Relaxed crystal structures

BaGe2 (I41/amd), relaxed in r2SCAN+rVV10:
{"group": "I4_1/amd", "origin": 1, "cell": {"a": 4.76, "c": 14.66}, "sites": [["Ba", "4a", 0, 0, 0], ["Ge", "8e", 0, 0, 0.4168]]}

BaTl4Pb4 (I4/mmm), relaxed in r2SCAN+rVV10:
{"group": "I4/mmm", "cell": {"a": 10.857, "c": 4.825}, "sites": [["Ba", "2a", 0, 0, 0], ["Pb", "8h", 0.3171, 0.3171, 0], ["Tl", "8i", 0.3443, 0, 0]]}

BaPtZn4 (P-6m2), relaxed in r2SCAN+rVV10:
{"group": "P-6m2", "cell": {"a": 5.708, "c": 4.106}, "sites": [["Ba", "1a", 0, 0, 0], ["Pt", "1c", "1/3", "2/3", 0], ["Zn", "1e", "2/3", "1/3", 0], ["Zn", "3k", 0.4987, 0.5013, 0.5]]}

BaIn4Te (Cmcm), relaxed in r2SCAN+rVV10:
{"group": "Cmcm", "cell": {"a": 4.851, "b": 95.105, "c": 4.916}, "sites": [["In", "4c", 0, 0.0114, 0.25], ["In", "4c", 0, 0.4886, 0.25], ["In", "4c", 0, 0.966, 0.25], ["In", "4c", 0, 0.5339, 0.25], ["In", "4c", 0, 0.0572, 0.25], ["In", "4c", 0, 0.4435, 0.25], ["In", "4c", 0, 0.9201, 0.25], ["In", "4c", 0, 0.5799, 0.25], ["In", "4c", 0, 0.1028, 0.25], ["In", "4c", 0, 0.3976, 0.25], ["In", "4c", 0, 0.8746, 0.25], ["In", "4c", 0, 0.6254, 0.25], ["Ba", "4c", 0, 0.1576, 0.25], ["Te", "4c", 0, 0.3422, 0.25], ["Te", "4c", 0, 0.1944, 0.25], ["Ba", "4c", 0, 0.3055, 0.25], ["Ba", "4c", 0, 0.2315, 0.25], ["Te", "4c", 0, 0.2685, 0.25]]}

Ba3In9BiTe2 (I4/mmm), relaxed in r2SCAN+rVV10:
{"group": "I4/mmm", "cell": {"a": 4.95, "c": 79.606}, "sites": [["In", "4c", 0, 0.5, 0], ["In", "4e", 0, 0, 0.0271], ["In", "4e", 0, 0, 0.4732], ["In", "8g", 0, 0.5, 0.0536], ["In", "4e", 0, 0, 0.082], ["In", "4e", 0, 0, 0.4211], ["In", "8g", 0, 0.5, 0.1065], ["Ba", "4e", 0, 0, 0.1413], ["Bi", "4e", 0, 0, 0.3639], ["Te", "4e", 0, 0, 0.1844], ["Ba", "4e", 0, 0, 0.3164], ["Ba", "4e", 0, 0, 0.2282], ["Te", "4e", 0, 0, 0.2723]]}

Ba2In13BiTe2 (Cmcm), relaxed in r2SCAN+rVV10:
{"group": "Cmcm", "cell": {"a": 4.831, "b": 91.988, "c": 4.921}, "sites": [["In", "4c", 0, 0.0119, 0.25], ["In", "4c", 0, 0.4884, 0.25], ["In", "4c", 0, 0.9646, 0.25], ["In", "4c", 0, 0.5356, 0.25], ["In", "4c", 0, 0.0593, 0.25], ["In", "4c", 0, 0.4408, 0.25], ["In", "4c", 0, 0.9174, 0.25], ["In", "4c", 0, 0.5825, 0.25], ["In", "4c", 0, 0.1051, 0.25], ["In", "4c", 0, 0.3931, 0.25], ["In", "4c", 0, 0.8701, 0.25], ["In", "4c", 0, 0.6295, 0.25], ["Bi", "4c", 0, 0.1526, 0.25], ["In", "4c", 0, 0.3414, 0.25], ["Ba", "4c", 0, 0.1921, 0.25], ["Te", "4c", 0, 0.3069, 0.25], ["Te", "4c", 0, 0.2306, 0.25], ["Ba", "4c", 0, 0.2689, 0.25]]}

Ba2In13BiTe2 (Cmcm), relaxed in r2SCAN:
{"group": "Cmcm", "cell": {"a": 4.863, "b": 93.844, "c": 4.899}, "sites": [["In", "4c", 0, 0.0119, 0.25], ["In", "4c", 0, 0.4883, 0.25], ["In", "4c", 0, 0.9643, 0.25], ["In", "4c", 0, 0.5356, 0.25], ["In", "4c", 0, 0.0595, 0.25], ["In", "4c", 0, 0.4404, 0.25], ["In", "4c", 0, 0.9169, 0.25], ["In", "4c", 0, 0.5832, 0.25], ["In", "4c", 0, 0.1056, 0.25], ["In", "4c", 0, 0.3921, 0.25], ["In", "4c", 0, 0.8695, 0.25], ["In", "4c", 0, 0.6304, 0.25], ["Bi", "4c", 0, 0.1532, 0.25], ["In", "4c", 0, 0.3404, 0.25], ["Ba", "4c", 0, 0.1927, 0.25], ["Te", "4c", 0, 0.3062, 0.25], ["Te", "4c", 0, 0.2308, 0.25], ["Ba", "4c", 0, 0.2687, 0.25]]}

BaIn4Sn4 (I4/mmm), relaxed in r2SCAN+rVV10:
{"group": "I4/mmm", "cell": {"a": 5.008, "c": 21.045}, "sites": [["Ba", "2a", 0, 0, 0], ["Sn", "4e", 0, 0, 0.4332], ["In", "8g", 0, 0.5, 0.1472], ["Sn", "4e", 0, 0, 0.2294]]}

BaMg4Pt (Cmcm), relaxed in r2SCAN+rVV10:
{"group": "Cmcm", "cell": {"a": 4.349, "b": 17.958, "c": 7.952}, "sites": [["Ba", "4c", 0, 0.1231, 0.25], ["Pt", "4c", 0, 0.7638, 0.25], ["Mg", "4c", 0, 0.9121, 0.25], ["Mg", "4b", 0, 0.5, 0], ["Mg", "8f", 0, 0.3042, 0.0634]]}
